Relaxed structures from a DFT study of the aqueous cleavage of the Si-O bond of Si(CH3)2(OH)-OSi(OH)3 (a cluster model of a low-k organosilicate) by HF2⁻; 3 further explicit waters

They can include metastable forms and fragments. Learned potentials proposed many of the starting structures.

The reactants' complex (2 C, 2 F, 17 H, 8 O and 2 Si atoms, charge -1, singlet), relaxed in B3LYP-D4 in a continuum of water:
31
pbc="F F F"
C -1.116 0.506 2.753
Si -0.162 -0.411 1.459
C -0.006 -2.234 1.759
O 1.344 0.296 1.399
O -0.919 -0.21 0.009
Si -1.096 0.29 -1.524
O -2.121 1.55 -1.628
O -1.753 -0.909 -2.419
O 0.367 0.765 -2.114
F 3.126 -1.074 -0.064
F 2.065 -1.248 -2.099
O -1.305 3.525 0.043
O 0.015 -2.977 -2.138
O 1.282 2.622 -0.163
H -0.65 0.389 3.744
H -1.157 1.581 2.515
H -2.15 0.129 2.811
H -1.002 -2.707 1.78
H 0.493 -2.44 2.72
H 0.581 -2.711 0.957
H 2.044 -0.193 0.906
H -1.909 2.329 -1.048
H -1.227 -1.748 -2.388
H 1.064 0.059 -2.153
H 2.65 -1.167 -1.013
H -0.338 3.307 0.033
H -1.366 4.42 -0.324
H 0.834 -2.426 -2.109
H -0.073 -3.337 -1.242
H 1.11 2.105 -0.977
H 1.376 1.917 0.516

The products' complex (2 C, 2 F, 17 H, 8 O and 2 Si atoms, charge -1, singlet), relaxed in B3LYP-D4 in a continuum of water:
31
pbc="F F F"
C 1.509 -0.73 -3.529
Si 0.648 0.334 -2.293
C 0.433 2.111 -2.749
O 1.357 0.138 -0.829
O -1.799 1.262 0.979
Si -2.352 -0.222 1.331
O -1.835 -1.335 0.224
O -3.983 -0.039 1.287
O -1.944 -0.802 2.795
F -0.89 -0.273 -2.161
F 0.692 1.725 1
O 0.825 -2.271 0.496
O 0.598 -1.523 3.165
O 1.759 0.972 3.24
H 0.982 -0.709 -4.497
H 1.556 -1.774 -3.18
H 2.539 -0.372 -3.689
H 1.415 2.598 -2.864
H -0.131 2.65 -1.972
H -0.112 2.204 -3.703
H 1.121 0.791 -0.088
H -1.665 -1.013 -0.681
H -4.531 -0.818 1.463
H -0.998 -1.088 2.958
H -0.809 1.45 0.999
H -0.145 -2.155 0.425
H 1.16 -1.472 0.032
H 1.054 -0.649 3.247
H 0.807 -1.829 2.251
H 1.351 1.316 2.397
H 1.388 1.521 3.946
